Relaxed structures from a DFT study of these cases:
- bis(ethylbenzene)molybdenum adsorbed on a full inhibitor layer of 3-hexyne (bound by hexyne → C6H9* + ½ H2; 2.8 per nm²) on bare TiN(100)
- bis(ethylbenzene)molybdenum adsorbed on a full inhibitor layer of 3-hexyne (bound by hexyne → C6H9* + ½ H2; 2.8 per nm²), less one molecule per cell, on bare TiN(100)
- the reaction Mo(PhEt)2 → C16H19Mo* + H* (by C-H scission, on the surface's metal atoms; Mo(PhEt)2 = bis(ethylbenzene)molybdenum) at a full inhibitor layer of 3-hexyne (bound by hexyne → C6H9* + ½ H2; 2.8 per nm²), less one molecule per cell, on bare TiN(100)
- the reaction Mo(PhEt)2 → Mo(PhEt)* + PhEt* (Mo(PhEt)2 = bis(ethylbenzene)molybdenum) at a full inhibitor layer of 3-hexyne (bound by hexyne → C6H9* + ½ H2; 2.8 per nm²), less one molecule per cell, on bare TiN(100)

They can include metastable forms and reference structures, such as a clean host or a free molecule. Learned potentials proposed many of the starting structures, and made any amorphous part.

A slab (C24H36N80Ti80), relaxed in r2SCAN+rVV10 with the first 80 atoms held:
220
Lattice="13.3585 0 0 0 13.3585 0 0 0 25" pbc="T T F"
N 0 0 6
N 6.679 0 6
Ti 4.676 0.668 6
Ti 11.355 0.668 6
N 2.672 1.336 6
N 9.351 1.336 6
Ti 0.668 2.004 6
Ti 7.347 2.004 6
N 5.343 2.672 6
N 12.023 2.672 6
Ti 3.34 3.34 6
Ti 10.019 3.34 6
N 1.336 4.008 6
N 8.015 4.008 6
Ti 6.011 4.676 6
Ti 12.691 4.676 6
N 4.008 5.343 6
N 10.687 5.343 6
Ti 2.004 6.011 6
Ti 8.683 6.011 6
N 0 6.679 6
N 6.679 6.679 6
Ti 4.676 7.347 6
Ti 11.355 7.347 6
N 2.672 8.015 6
N 9.351 8.015 6
Ti 0.668 8.683 6
Ti 7.347 8.683 6
N 5.343 9.351 6
N 12.023 9.351 6
Ti 3.34 10.019 6
Ti 10.019 10.019 6
N 1.336 10.687 6
N 8.015 10.687 6
Ti 6.011 11.355 6
Ti 12.691 11.355 6
N 4.008 12.023 6
N 10.687 12.023 6
Ti 2.004 12.691 6
Ti 8.683 12.691 6
Ti 0 0 8.112
Ti 6.679 0 8.112
N 4.676 0.668 8.112
N 11.355 0.668 8.112
Ti 2.672 1.336 8.112
Ti 9.351 1.336 8.112
N 0.668 2.004 8.112
N 7.347 2.004 8.112
Ti 5.343 2.672 8.112
Ti 12.023 2.672 8.112
N 3.34 3.34 8.112
N 10.019 3.34 8.112
Ti 1.336 4.008 8.112
Ti 8.015 4.008 8.112
N 6.011 4.676 8.112
N 12.691 4.676 8.112
Ti 4.008 5.343 8.112
Ti 10.687 5.343 8.112
N 2.004 6.011 8.112
N 8.683 6.011 8.112
Ti 0 6.679 8.112
Ti 6.679 6.679 8.112
N 4.676 7.347 8.112
N 11.355 7.347 8.112
Ti 2.672 8.015 8.112
Ti 9.351 8.015 8.112
N 0.668 8.683 8.112
N 7.347 8.683 8.112
Ti 5.343 9.351 8.112
Ti 12.023 9.351 8.112
N 3.34 10.019 8.112
N 10.019 10.019 8.112
Ti 1.336 10.687 8.112
Ti 8.015 10.687 8.112
N 6.011 11.355 8.112
N 12.691 11.355 8.112
Ti 4.008 12.023 8.112
Ti 10.687 12.023 8.112
N 2.004 12.691 8.112
N 8.683 12.691 8.112
N 6.679 0 10.247
N 13.35 0.004 10.241
Ti 4.699 0.655 10.22
Ti 11.335 0.694 10.244
N 2.672 1.339 10.239
Ti 0.643 2.01 10.225
Ti 7.37 1.989 10.229
N 5.35 2.672 10.237
Ti 10.045 3.336 10.249
Ti 3.346 3.356 10.22
N 1.333 4.009 10.239
N 8.02 4.006 10.246
Ti 5.991 4.697 10.218
Ti 12.668 4.666 10.216
N 4.004 5.346 10.24
Ti 2.026 6.008 10.232
Ti 8.688 6.01 10.248
N 0.007 6.678 10.234
Ti 4.689 7.337 10.238
Ti 11.352 7.333 10.226
N 2.675 8.016 10.245
N 9.343 8.014 10.247
Ti 0.666 8.693 10.215
Ti 7.318 8.683 10.236
N 5.342 9.351 10.247
N 12.014 9.352 10.237
Ti 3.368 10.011 10.228
Ti 9.995 10.024 10.236
N 1.343 10.687 10.238
Ti 6.037 11.356 10.238
Ti 12.688 11.36 10.22
N 4.014 12.02 10.242
N 10.679 12.029 10.247
Ti 2.001 12.69 10.216
Ti 8.661 12.693 10.239
N 9.352 1.335 10.26
N 12.023 2.671 10.251
N 10.683 5.343 10.258
N 6.686 6.676 10.259
N 8.014 10.68 10.259
Ti 0.003 0 12.233
Ti 2.671 1.334 12.22
Ti 5.342 2.673 12.222
Ti 1.337 4.01 12.228
Ti 8.028 4.016 12.241
Ti 0.004 6.696 12.228
Ti 2.674 8.018 12.238
Ti 9.35 8.01 12.242
Ti 12.025 9.356 12.222
Ti 1.334 10.69 12.228
Ti 4.008 12.023 12.233
Ti 10.685 12.022 12.242
N 7.341 2.034 12.312
N 6.017 4.646 12.29
N 12.719 4.698 12.279
Ti 6.652 6.649 12.348
N 4.667 7.362 12.334
N 7.354 8.653 12.317
N 6.002 11.378 12.327
N 8.686 12.666 12.327
Ti 6.673 0.015 12.397
N 4.659 0.673 12.35
N 11.363 0.662 12.374
Ti 9.334 1.331 12.373
N 0.685 1.998 12.357
Ti 12.031 2.672 12.406
N 3.334 3.327 12.367
N 10.005 3.338 12.369
Ti 3.986 5.339 12.4
Ti 10.719 5.333 12.358
N 1.992 6.017 12.373
N 8.691 6.01 12.37
N 11.359 7.361 12.351
N 0.667 8.69 12.385
Ti 5.34 9.35 12.397
N 3.326 10.026 12.369
N 10.027 10.014 12.368
Ti 7.993 10.672 12.373
N 12.689 11.357 12.387
N 2.003 12.692 12.389
C 6.674 0.248 14.643
C 12.252 2.941 14.638
H 8.474 5.03 14.618
C 4.075 5.382 14.623
C 5.408 9.467 14.641
H 13.206 6.239 14.657
C 7.856 0.666 14.839
C 9.175 0.996 14.82
H 8.866 8.368 14.806
C 6.586 9.896 14.835
C 7.883 10.308 14.824
H 9.949 12.334 14.798
H 4.425 1.812 14.916
H 7.073 3.965 14.921
C 11.686 4.06 14.861
C 11.241 5.341 14.883
C 5.261 5.788 14.86
C 6.581 6.065 14.889
H 11.882 7.42 14.868
H 11.189 0.232 14.957
H 9.448 2.034 15.024
H 9.964 9.741 15.041
H 8.041 11.363 15.049
H 4.791 12.674 15.026
H 6.899 7.081 15.126
H 3.796 8.191 15.142
H 12.975 1 15.198
H 2.573 4.003 15.168
C 7.539 4.924 15.176
C 12.252 6.439 15.171
H 10.24 5.533 15.264
C 8.973 9.354 15.283
C 10.184 13.305 15.255
H 0.729 2.309 15.431
H 2.111 5.673 15.35
H 3.477 9.896 15.365
C 5.485 0.009 15.517
C 13.029 2.038 15.546
C 2.946 4.979 15.513
C 4.245 9.125 15.508
C 4.755 1.316 15.835
H 7.812 4.864 16.236
H 12.506 6.487 16.236
H 10.181 13.14 16.338
H 5.415 2.005 16.364
H 8.935 9.17 16.363
H 3.872 1.136 16.455
H 5.79 12.881 16.45
C 12.628 2.123 17.014
C 3.292 4.908 16.996
C 4.587 8.981 16.987
H 11.577 1.856 17.14
H 5.304 8.17 17.131
H 4.088 4.18 17.169
H 12.758 3.142 17.384
H 3.646 5.877 17.351
H 5.036 9.9 17.368
H 13.23 1.452 17.631
H 2.425 4.616 17.594
H 3.697 8.76 17.58

A slab (C24H36N80Ti80), relaxed in r2SCAN+rVV10 with the first 80 atoms held:
220
Lattice="13.3585 0 0 0 13.3585 0 0 0 25" pbc="T T F"
N 0 0 6
N 6.679 0 6
Ti 4.676 0.668 6
Ti 11.355 0.668 6
N 2.672 1.336 6
N 9.351 1.336 6
Ti 0.668 2.004 6
Ti 7.347 2.004 6
N 5.343 2.672 6
N 12.023 2.672 6
Ti 3.34 3.34 6
Ti 10.019 3.34 6
N 1.336 4.008 6
N 8.015 4.008 6
Ti 6.011 4.676 6
Ti 12.691 4.676 6
N 4.008 5.343 6
N 10.687 5.343 6
Ti 2.004 6.011 6
Ti 8.683 6.011 6
N 0 6.679 6
N 6.679 6.679 6
Ti 4.676 7.347 6
Ti 11.355 7.347 6
N 2.672 8.015 6
N 9.351 8.015 6
Ti 0.668 8.683 6
Ti 7.347 8.683 6
N 5.343 9.351 6
N 12.023 9.351 6
Ti 3.34 10.019 6
Ti 10.019 10.019 6
N 1.336 10.687 6
N 8.015 10.687 6
Ti 6.011 11.355 6
Ti 12.691 11.355 6
N 4.008 12.023 6
N 10.687 12.023 6
Ti 2.004 12.691 6
Ti 8.683 12.691 6
Ti 0 0 8.112
Ti 6.679 0 8.112
N 4.676 0.668 8.112
N 11.355 0.668 8.112
Ti 2.672 1.336 8.112
Ti 9.351 1.336 8.112
N 0.668 2.004 8.112
N 7.347 2.004 8.112
Ti 5.343 2.672 8.112
Ti 12.023 2.672 8.112
N 3.34 3.34 8.112
N 10.019 3.34 8.112
Ti 1.336 4.008 8.112
Ti 8.015 4.008 8.112
N 6.011 4.676 8.112
N 12.691 4.676 8.112
Ti 4.008 5.343 8.112
Ti 10.687 5.343 8.112
N 2.004 6.011 8.112
N 8.683 6.011 8.112
Ti 0 6.679 8.112
Ti 6.679 6.679 8.112
N 4.676 7.347 8.112
N 11.355 7.347 8.112
Ti 2.672 8.015 8.112
Ti 9.351 8.015 8.112
N 0.668 8.683 8.112
N 7.347 8.683 8.112
Ti 5.343 9.351 8.112
Ti 12.023 9.351 8.112
N 3.34 10.019 8.112
N 10.019 10.019 8.112
Ti 1.336 10.687 8.112
Ti 8.015 10.687 8.112
N 6.011 11.355 8.112
N 12.691 11.355 8.112
Ti 4.008 12.023 8.112
Ti 10.687 12.023 8.112
N 2.004 12.691 8.112
N 8.683 12.691 8.112
N 6.68 0.001 10.245
N 13.35 0.003 10.239
Ti 4.7 0.656 10.219
Ti 11.335 0.692 10.244
N 2.674 1.338 10.235
Ti 0.646 2.009 10.221
Ti 7.37 1.986 10.226
N 5.352 2.674 10.238
Ti 10.046 3.341 10.246
Ti 3.348 3.354 10.218
N 1.333 4.01 10.238
N 8.018 4.008 10.247
Ti 5.992 4.703 10.222
Ti 12.664 4.67 10.216
N 4.005 5.347 10.241
Ti 2.031 6.006 10.231
Ti 8.689 6.014 10.25
N 0.007 6.678 10.236
Ti 4.693 7.342 10.238
Ti 11.347 7.328 10.229
N 2.675 8.016 10.244
Ti 0.663 8.694 10.215
Ti 7.318 8.678 10.242
N 12.012 9.349 10.24
N 5.343 9.354 10.247
Ti 3.367 10.011 10.227
Ti 9.995 10.021 10.238
N 1.343 10.687 10.237
Ti 6.039 11.357 10.236
Ti 12.688 11.357 10.22
N 4.014 12.021 10.241
N 10.679 12.028 10.248
Ti 2.001 12.688 10.215
Ti 8.662 12.694 10.238
N 9.353 1.336 10.259
N 12.025 2.669 10.252
N 10.682 5.342 10.259
N 6.686 6.677 10.26
N 9.342 8.014 10.25
N 8.015 10.68 10.259
Ti 2.671 1.335 12.215
Ti 5.345 2.67 12.225
Ti 1.339 4.013 12.225
Ti 8.022 4.023 12.233
Ti 0.002 6.693 12.223
Ti 2.674 8.017 12.236
Ti 9.351 8.003 12.248
Ti 12.024 9.355 12.226
Ti 1.335 10.689 12.227
Ti 4.006 12.027 12.23
Ti 10.686 12.024 12.24
Ti 0.004 13.354 12.229
N 4.66 0.673 12.349
N 0.691 1.996 12.339
N 7.342 2.035 12.305
N 6.021 4.649 12.309
N 12.721 4.697 12.285
N 4.662 7.369 12.333
N 7.351 8.658 12.328
N 6.004 11.384 12.316
N 8.688 12.669 12.332
Ti 6.674 0.013 12.391
N 11.364 0.66 12.375
Ti 9.331 1.33 12.372
Ti 12.042 2.668 12.38
N 3.334 3.324 12.361
N 10.004 3.332 12.363
Ti 3.993 5.327 12.381
Ti 10.716 5.313 12.398
N 1.993 6.019 12.369
N 8.688 6.004 12.384
Ti 6.635 6.663 12.385
N 11.36 7.355 12.365
N 0.666 8.688 12.385
Ti 5.337 9.366 12.396
N 3.323 10.028 12.365
N 10.027 10.013 12.369
Ti 7.997 10.676 12.37
N 12.689 11.355 12.388
N 2.003 12.693 12.389
C 6.665 0.266 14.638
C 4.01 5.321 14.637
C 5.396 9.586 14.635
C 12.413 2.836 14.662
C 7.841 0.701 14.835
C 9.152 1.062 14.823
C 11.738 3.884 14.819
C 11.082 5.095 14.777
C 5.141 5.854 14.826
C 6.402 6.372 14.811
H 8.783 8.389 14.822
C 6.58 10.001 14.835
C 7.889 10.367 14.835
H 4.422 1.849 14.9
H 7.581 4.545 14.926
H 12.849 6.361 14.858
H 9.98 12.423 14.901
H 11.182 0.36 14.994
H 9.389 2.113 15.001
H 6.471 7.447 14.99
H 9.946 9.713 15.032
H 4.773 12.709 15.014
H 13.088 0.864 15.121
H 2.583 3.854 15.146
H 10.051 5.042 15.121
H 11.328 7.231 15.091
H 8.087 11.416 15.054
H 0.946 2.098 15.172
H 1.984 5.492 15.202
H 8.484 6.044 15.2
H 3.831 8.295 15.229
C 10.185 0.062 15.309
C 11.85 6.298 15.312
C 8.942 9.372 15.29
H 3.442 9.995 15.318
C 13.259 1.9 15.442
C 7.535 5.545 15.382
C 5.469 0.04 15.507
C 2.855 4.873 15.458
C 4.241 9.271 15.525
C 4.747 1.351 15.821
H 5.408 2.04 16.35
H 3.861 1.175 16.437
H 12.009 6.241 16.395
H 8.91 9.201 16.372
H 5.768 12.91 16.441
H 10.185 13.318 16.4
H 7.435 5.387 16.462
C 13.077 2.014 16.952
C 3.101 4.906 16.963
C 4.577 9.257 17.012
H 12.046 1.793 17.232
H 3.933 4.251 17.228
H 5.33 8.494 17.224
H 13.3 3.031 17.28
H 3.356 5.917 17.286
H 4.983 10.222 17.323
H 0.378 1.325 17.484
H 2.216 4.581 17.515
H 3.693 9.044 17.618

A slab (C40H56MoN80Ti80), relaxed in r2SCAN+rVV10 with the first 80 atoms held:
257
Lattice="13.3585 0 0 0 13.3585 0 0 0 30" pbc="T T F"
N 0 0 6
N 6.679 0 6
Ti 4.676 0.668 6
Ti 11.355 0.668 6
N 2.672 1.336 6
N 9.351 1.336 6
Ti 0.668 2.004 6
Ti 7.347 2.004 6
N 5.343 2.672 6
N 12.023 2.672 6
Ti 3.34 3.34 6
Ti 10.019 3.34 6
N 1.336 4.008 6
N 8.015 4.008 6
Ti 6.011 4.676 6
Ti 12.691 4.676 6
N 4.008 5.343 6
N 10.687 5.343 6
Ti 2.004 6.011 6
Ti 8.683 6.011 6
N 0 6.679 6
N 6.679 6.679 6
Ti 4.676 7.347 6
Ti 11.355 7.347 6
N 2.672 8.015 6
N 9.351 8.015 6
Ti 0.668 8.683 6
Ti 7.347 8.683 6
N 5.343 9.351 6
N 12.023 9.351 6
Ti 3.34 10.019 6
Ti 10.019 10.019 6
N 1.336 10.687 6
N 8.015 10.687 6
Ti 6.011 11.355 6
Ti 12.691 11.355 6
N 4.008 12.023 6
N 10.687 12.023 6
Ti 2.004 12.691 6
Ti 8.683 12.691 6
Ti 0 0 8.112
Ti 6.679 0 8.112
N 4.676 0.668 8.112
N 11.355 0.668 8.112
Ti 2.672 1.336 8.112
Ti 9.351 1.336 8.112
N 0.668 2.004 8.112
N 7.347 2.004 8.112
Ti 5.343 2.672 8.112
Ti 12.023 2.672 8.112
N 3.34 3.34 8.112
N 10.019 3.34 8.112
Ti 1.336 4.008 8.112
Ti 8.015 4.008 8.112
N 6.011 4.676 8.112
N 12.691 4.676 8.112
Ti 4.008 5.343 8.112
Ti 10.687 5.343 8.112
N 2.004 6.011 8.112
N 8.683 6.011 8.112
Ti 0 6.679 8.112
Ti 6.679 6.679 8.112
N 4.676 7.347 8.112
N 11.355 7.347 8.112
Ti 2.672 8.015 8.112
Ti 9.351 8.015 8.112
N 0.668 8.683 8.112
N 7.347 8.683 8.112
Ti 5.343 9.351 8.112
Ti 12.023 9.351 8.112
N 3.34 10.019 8.112
N 10.019 10.019 8.112
Ti 1.336 10.687 8.112
Ti 8.015 10.687 8.112
N 6.011 11.355 8.112
N 12.691 11.355 8.112
Ti 4.008 12.023 8.112
Ti 10.687 12.023 8.112
N 2.004 12.691 8.112
N 8.683 12.691 8.112
Ti 4.701 0.654 10.222
Ti 11.34 0.693 10.249
N 2.671 1.33 10.237
Ti 0.648 2.011 10.221
Ti 7.37 1.983 10.222
N 5.349 2.672 10.237
Ti 10.045 3.334 10.234
Ti 3.344 3.356 10.215
N 1.331 4.012 10.237
N 8.017 4.009 10.24
Ti 5.987 4.703 10.218
Ti 12.657 4.664 10.213
N 4.004 5.348 10.241
Ti 2.032 6.009 10.232
Ti 8.689 6.02 10.249
N 0.006 6.683 10.239
Ti 4.699 7.344 10.237
Ti 11.355 7.36 10.235
N 2.671 8.018 10.247
Ti 0.648 8.728 10.215
Ti 7.326 8.684 10.243
N 12.016 9.35 10.246
N 5.339 9.355 10.247
Ti 3.345 10.017 10.234
Ti 10.025 10.009 10.248
Ti 12.7 11.327 10.225
Ti 6.031 11.352 10.237
N 4.009 12.02 10.244
Ti 1.988 12.662 10.229
Ti 8.655 12.691 10.237
N 6.678 13.357 10.244
N 9.354 1.332 10.256
N 12.027 2.668 10.251
N 10.679 5.35 10.253
N 6.687 6.678 10.256
N 9.345 8.017 10.254
N 1.341 10.69 10.267
N 8.022 10.678 10.262
N 10.684 12.026 10.252
N 13.349 13.356 10.251
Ti 2.672 1.335 12.214
Ti 5.343 2.667 12.223
Ti 1.338 4.012 12.226
Ti 8.016 4.019 12.221
Ti -0.001 6.678 12.218
Ti 2.678 8.019 12.237
Ti 4.007 12.025 12.238
Ti 10.682 12.016 12.238
Ti -0.001 13.356 12.247
N 0.69 1.997 12.338
N 7.342 2.037 12.296
N 3.332 3.321 12.35
N 9.999 3.329 12.327
N 6.02 4.645 12.297
N 12.71 4.709 12.277
N 4.661 7.367 12.336
Ti 9.357 8.013 12.262
N 0.684 8.67 12.296
N 7.347 8.659 12.315
N 3.342 10.021 12.331
N 6.004 11.382 12.322
N 12.668 11.38 12.32
N 8.69 12.672 12.345
Ti 6.682 0.014 12.398
N 4.661 0.676 12.355
N 11.362 0.665 12.387
Ti 9.336 1.33 12.367
Ti 12.046 2.689 12.386
Ti 3.989 5.326 12.377
Ti 10.691 5.317 12.38
N 1.99 6.018 12.378
N 8.68 6.005 12.381
Ti 6.638 6.655 12.389
N 11.364 7.343 12.364
Ti 5.337 9.362 12.407
N 10.027 10.018 12.357
Ti 1.335 10.693 12.446
Ti 7.982 10.685 12.374
N 2.005 12.701 12.376
Ti 12.061 9.35 12.475
H 1.724 10.494 14.287
C 6.721 0.279 14.626
C 12.459 3.037 14.615
C 4.014 5.205 14.636
C 12.468 9.398 14.576
C 5.408 9.516 14.639
C 10.703 4.97 14.742
H 0.599 7.802 14.657
H 8.438 8.226 14.728
C 7.862 0.797 14.839
C 11.596 3.936 14.782
C 5.116 5.795 14.789
C 6.369 6.339 14.769
H 9.84 9.327 14.808
C 6.567 10.011 14.817
C 7.892 10.304 14.813
C 9.136 1.259 14.854
H 9.28 2.339 14.916
H 9.673 4.646 14.862
H 11.209 11.155 14.939
H 4.776 12.837 14.898
H 11.169 0.507 14.963
H 7.531 4.518 14.962
H 6.414 7.409 14.976
H 1.57 13.305 15.005
H 4.607 1.978 15.079
H 1.036 2.362 15.068
H 2.699 3.631 15.094
H 10.489 7.109 15.091
H 8.195 11.312 15.1
H 13.17 1.161 15.222
H 4.11 7.959 15.207
C 0.003 8.503 15.243
C 8.825 9.157 15.161
H 8.424 6.017 15.3
H 12.102 6.496 15.343
C 0.011 2.212 15.431
H 2.019 5.22 15.353
C 7.466 5.518 15.413
C 11.871 10.422 15.386
C 5.513 0.046 15.473
C 10.222 0.419 15.496
C 2.938 4.631 15.48
C 11.05 6.254 15.469
H 9.926 12.727 15.505
C 4.409 8.942 15.589
H 3.487 9.533 15.562
H 3.396 11.657 15.658
Mo 0.673 10.607 15.761
C 4.878 1.353 15.938
C 1.501 12.716 15.912
H 8.886 8.983 16.242
C 2.521 11.807 16.274
H 5.764 12.778 16.338
H 10.393 0.716 16.537
H 3.971 1.164 16.518
H 5.578 1.926 16.549
H 7.294 5.36 16.484
H 10.857 6.176 16.545
H 12.821 13.197 16.473
H 2.011 7.295 16.6
C 0.32 8.589 16.624
C 11.989 10.378 16.814
C 0.354 12.66 16.765
C 13.297 2.5 16.925
C 3.316 4.533 16.956
H 5.827 8.155 17.024
C 4.943 8.797 17.011
H 0.109 3.562 17.109
H 4.228 3.946 17.07
H 0.07 5.812 17.093
H 12.309 2.249 17.319
C 1.244 7.628 17.307
H 3.503 5.526 17.371
C 12.89 9.499 17.415
H 5.232 9.769 17.417
C 2.268 11.012 17.429
H 11.482 11.117 17.425
H 0.686 1.924 17.473
H 2.525 4.056 17.536
H 4.197 8.353 17.675
H 2.985 10.237 17.668
C 0.497 6.427 17.888
H 1.765 8.157 18.111
C 0.602 12.513 18.214
H 1.158 5.8 18.487
H 13.032 6.757 18.525
H 13.09 9.586 18.477
C 1.585 11.67 18.563
H 0.053 13.118 18.929
H 4.21 11.618 19.413
C 2.108 11.451 19.945
H 3.485 13.127 19.962
C 3.507 12.048 20.129
H 2.154 10.373 20.151
H 1.418 11.886 20.673
H 3.891 11.863 21.134

A slab (C40H56MoN80Ti80), relaxed in r2SCAN+rVV10 with the first 80 atoms held:
257
Lattice="13.3585 0 0 0 13.3585 0 0 0 30" pbc="T T F"
N 0 0 6
N 6.679 0 6
Ti 4.676 0.668 6
Ti 11.355 0.668 6
N 2.672 1.336 6
N 9.351 1.336 6
Ti 0.668 2.004 6
Ti 7.347 2.004 6
N 5.343 2.672 6
N 12.023 2.672 6
Ti 3.34 3.34 6
Ti 10.019 3.34 6
N 1.336 4.008 6
N 8.015 4.008 6
Ti 6.011 4.676 6
Ti 12.691 4.676 6
N 4.008 5.343 6
N 10.687 5.343 6
Ti 2.004 6.011 6
Ti 8.683 6.011 6
N 0 6.679 6
N 6.679 6.679 6
Ti 4.676 7.347 6
Ti 11.355 7.347 6
N 2.672 8.015 6
N 9.351 8.015 6
Ti 0.668 8.683 6
Ti 7.347 8.683 6
N 5.343 9.351 6
N 12.023 9.351 6
Ti 3.34 10.019 6
Ti 10.019 10.019 6
N 1.336 10.687 6
N 8.015 10.687 6
Ti 6.011 11.355 6
Ti 12.691 11.355 6
N 4.008 12.023 6
N 10.687 12.023 6
Ti 2.004 12.691 6
Ti 8.683 12.691 6
Ti 0 0 8.112
Ti 6.679 0 8.112
N 4.676 0.668 8.112
N 11.355 0.668 8.112
Ti 2.672 1.336 8.112
Ti 9.351 1.336 8.112
N 0.668 2.004 8.112
N 7.347 2.004 8.112
Ti 5.343 2.672 8.112
Ti 12.023 2.672 8.112
N 3.34 3.34 8.112
N 10.019 3.34 8.112
Ti 1.336 4.008 8.112
Ti 8.015 4.008 8.112
N 6.011 4.676 8.112
N 12.691 4.676 8.112
Ti 4.008 5.343 8.112
Ti 10.687 5.343 8.112
N 2.004 6.011 8.112
N 8.683 6.011 8.112
Ti 0 6.679 8.112
Ti 6.679 6.679 8.112
N 4.676 7.347 8.112
N 11.355 7.347 8.112
Ti 2.672 8.015 8.112
Ti 9.351 8.015 8.112
N 0.668 8.683 8.112
N 7.347 8.683 8.112
Ti 5.343 9.351 8.112
Ti 12.023 9.351 8.112
N 3.34 10.019 8.112
N 10.019 10.019 8.112
Ti 1.336 10.687 8.112
Ti 8.015 10.687 8.112
N 6.011 11.355 8.112
N 12.691 11.355 8.112
Ti 4.008 12.023 8.112
Ti 10.687 12.023 8.112
N 2.004 12.691 8.112
N 8.683 12.691 8.112
N 13.348 -0.001 10.243
Ti 4.703 0.652 10.22
Ti 11.341 0.698 10.248
N 2.672 1.336 10.235
Ti 0.643 2.018 10.221
Ti 7.368 1.981 10.221
N 5.35 2.672 10.234
Ti 10.046 3.332 10.239
Ti 3.342 3.35 10.211
N 1.332 4.013 10.234
N 8.018 4.008 10.241
Ti 5.992 4.703 10.214
Ti 12.66 4.661 10.217
N 4.005 5.345 10.235
Ti 2.03 6.008 10.23
Ti 8.686 6.021 10.249
N 0.005 6.679 10.236
Ti 4.702 7.34 10.233
Ti 11.357 7.366 10.244
N 2.673 8.017 10.242
Ti 0.643 8.714 10.217
Ti 7.324 8.681 10.245
N 5.343 9.352 10.243
N 12.015 9.352 10.244
Ti 3.359 10.011 10.231
Ti 12.684 11.328 10.231
Ti 6.034 11.356 10.236
N 4.011 12.019 10.238
Ti 1.995 12.683 10.222
Ti 8.657 12.689 10.243
N 6.68 13.356 10.244
N 9.353 1.332 10.258
N 12.024 2.671 10.251
N 10.68 5.352 10.25
N 6.687 6.677 10.258
N 9.345 8.018 10.257
Ti 10.025 10.01 10.256
N 1.344 10.69 10.252
N 8.021 10.678 10.266
N 10.679 12.028 10.253
Ti 13.357 0 12.228
Ti 2.672 1.335 12.212
Ti 5.345 2.666 12.216
Ti 1.337 4.013 12.224
Ti 8.016 4.016 12.22
Ti 0 6.681 12.212
Ti 2.677 8.016 12.226
Ti 4.013 12.024 12.224
Ti 10.678 12.022 12.238
N 7.34 2.036 12.3
N 3.334 3.319 12.34
N 9.995 3.335 12.341
N 6.019 4.641 12.294
N 12.714 4.707 12.287
Ti 3.993 5.327 12.347
Ti 10.693 5.322 12.345
N 4.66 7.359 12.332
Ti 9.358 8.013 12.259
N 0.689 8.675 12.321
N 7.35 8.656 12.325
Ti 1.342 10.698 12.284
N 6.001 11.377 12.331
Ti 6.673 0.01 12.4
N 4.659 0.675 12.36
N 11.361 0.666 12.388
Ti 9.332 1.334 12.354
N 0.687 2.001 12.366
Ti 12.049 2.685 12.41
N 1.992 6.018 12.379
N 8.677 6.006 12.386
Ti 6.645 6.647 12.399
N 11.366 7.343 12.37
Ti 5.328 9.356 12.38
Ti 12.076 9.371 12.427
N 3.331 10.024 12.365
N 10.027 10.024 12.381
Ti 7.98 10.681 12.369
N 12.689 11.385 12.352
N 2.005 12.7 12.387
N 8.688 12.672 12.353
C 6.702 0.303 14.632
C 12.231 3.079 14.621
C 3.937 5.145 14.643
C 5.353 9.435 14.633
C 12.488 9.458 14.631
H 0.789 8.062 14.678
H 9.752 9.31 14.738
H 1.41 10.471 14.653
C 11.464 4.081 14.789
C 10.702 5.186 14.832
C 5.035 5.728 14.787
C 6.298 6.278 14.766
H 2.907 12.273 14.819
H 0.759 0.095 14.877
H 11.07 0.175 14.863
C 7.853 0.803 14.859
C 9.144 1.195 14.904
H 2.465 3.655 14.858
H 8.371 8.207 14.883
C 6.495 9.944 14.857
C 7.81 10.28 14.868
H 9.383 2.257 14.962
H 7.579 4.527 14.987
H 9.639 5.029 14.957
H 6.323 7.347 14.982
H 10.799 7.355 15.006
H 4.01 7.866 15.032
H 11.097 11.051 15.106
H 8.076 11.301 15.141
H 4.685 0.636 15.16
H 1.91 5.277 15.196
H 12.334 6.519 15.158
C 8.782 9.166 15.214
C 2.76 4.597 15.345
C 0.111 8.645 15.299
C 11.273 6.458 15.402
H 3.377 9.436 15.408
H 5.245 12.357 15.405
C 5.538 0.05 15.529
C 10.168 0.24 15.481
H 0.634 2.309 15.496
C 7.352 5.472 15.5
C 4.287 8.83 15.477
C 11.794 10.321 15.502
H 12.605 1.272 15.601
H 8.27 6.05 15.582
H 9.732 12.601 15.564
C 12.912 2.31 15.696
C 2.33 12.251 15.735
C 1.083 12.9 15.747
Mo 0.645 10.717 16.21
H 8.959 9.075 16.294
H 10.474 0.547 16.489
H 7.043 5.199 16.517
H 11.185 6.482 16.497
H 2.027 7.332 16.712
C 0.222 8.446 16.695
C 2.993 4.347 16.834
H 3.732 10.971 16.777
C 2.771 11.461 16.817
H 0.574 6.384 16.867
C 4.695 8.599 16.931
C 11.906 10.221 16.912
C 0.268 12.798 16.904
C 5.779 0.352 17.004
H 3.781 3.604 16.974
H 5.492 7.854 16.984
H 12.662 13.279 16.954
H 6.093 1.39 17.135
C 12.643 2.81 17.11
H 12.925 3.863 17.2
C 1.055 7.308 17.214
H 11.578 2.739 17.347
H 2.084 3.982 17.319
H 3.312 5.266 17.329
H 5.08 9.515 17.389
H 6.569 13.071 17.404
H 3.856 8.237 17.533
C 12.773 9.272 17.511
H 11.333 10.892 17.543
H 4.871 0.192 17.594
H 13.206 2.243 17.857
C 1.986 11.385 17.995
C 0.772 12.109 18.036
H 12.834 9.204 18.59
C 1.226 7.233 18.722
H 3.091 9.833 18.94
H 0.133 11.996 18.907
H 1.855 6.383 18.987
H 1.694 8.133 19.12
H 0.266 7.098 19.225
C 2.514 10.713 19.225
H 4.263 11.982 19.432
H 1.679 10.375 19.846
C 3.402 11.67 20.026
H 2.851 12.567 20.315
H 3.77 11.187 20.932
